Relaxed structures: P6222 NbGe2(0001) on Fddd RuGa2(001)

1 cell of NbGe2(0001) on 1 of RuGa2(001), with [11-20] along [110]; the film is strained by −4.9% and −5.0% in the plane and +2.6% along its normal. The learned potential PET-MAD placed the film on the substrate, for up to three pairs of terminations. DFT then relaxed up to 6 Å on each side of the interface, with the rest of the substrate held and the rest of the film rigid, and the same atoms of each slab alone.

The interface (22 Ga, 12 Ge, 6 Nb and 11 Ru atoms), relaxed in r2SCAN+rVV10:
51
Lattice="4.7109 0 0 2.3522 4.0816 0 0 0 50.4" pbc="T T F"
Ga 3.567 0.659 7.388
Ga 3.492 3.422 7.386
Ru 5.883 2.041 7.61
Ga 2.347 1.336 9.659
Ga 4.704 2.746 9.66
Ru 7.06 4.079 9.742
Ga 4.688 1.357 11.848
Ga 2.375 2.723 11.847
Ru 2.354 0 11.883
Ga 1.195 0.691 14.016
Ru 3.532 2.041 14.016
Ga 5.868 3.391 14.016
Ga 3.55 0.691 16.184
Ru 1.176 2.041 16.184
Ga 3.513 3.391 16.184
Ru 0 0 18.351
Ga 2.337 1.35 18.351
Ga 4.726 2.731 18.351
Ru 2.356 0 20.518
Ga 4.692 1.35 20.518
Ga 2.371 2.731 20.518
Ga 1.195 0.691 22.685
Ru 3.532 2.041 22.685
Ga 5.868 3.391 22.685
Ga 3.554 0.692 24.846
Ga 3.512 3.39 24.846
Ru 1.177 2.041 24.858
Ru 0.001 0 27.017
Ga 2.335 1.341 27.017
Ga 4.731 2.742 27.017
Ru 2.358 0.001 29.242
Ga 4.694 1.355 29.165
Ga 2.374 2.727 29.165
Ge 1.158 0.664 31.38
Ge 5.911 3.418 31.38
Nb 3.534 2.041 31.507
Ge 3.565 0.659 33.741
Nb 1.179 2.042 33.723
Ge 3.504 3.424 33.741
Nb 2.358 0.001 36.044
Ge 4.709 1.345 36.03
Ge 2.36 2.738 36.03
Ge 1.158 0.664 38.341
Nb 3.534 2.042 38.341
Ge 5.911 3.418 38.339
Nb 1.182 2.042 40.599
Ge 3.576 0.675 40.667
Ge 3.497 3.405 40.67
Nb 2.363 0.001 42.861
Ge 4.744 1.384 43.064
Ge 2.338 2.701 43.066

The strained slab of P6222 NbGe2(0001) alone (12 Ge and 6 Nb atoms), relaxed in r2SCAN+rVV10:
18
Lattice="4.7109 0 0 2.3522 4.0816 0 0 0 25.6" pbc="T T F"
Ge 1.169 0.729 6.891
Ge 5.913 3.352 6.889
Nb 3.541 2.041 7.163
Ge 3.57 0.642 9.319
Ge 3.512 3.438 9.32
Nb 1.186 2.04 9.364
Ge 4.709 1.342 11.636
Ge 2.373 2.739 11.636
Nb 2.365 0 11.656
Ge 5.917 3.417 13.949
Ge 1.164 0.663 13.951
Nb 3.541 2.041 13.952
Nb 1.188 2.041 16.209
Ge 3.582 0.674 16.277
Ge 3.503 3.404 16.28
Nb 2.37 0.001 18.471
Ge 4.75 1.383 18.675
Ge 2.345 2.7 18.676
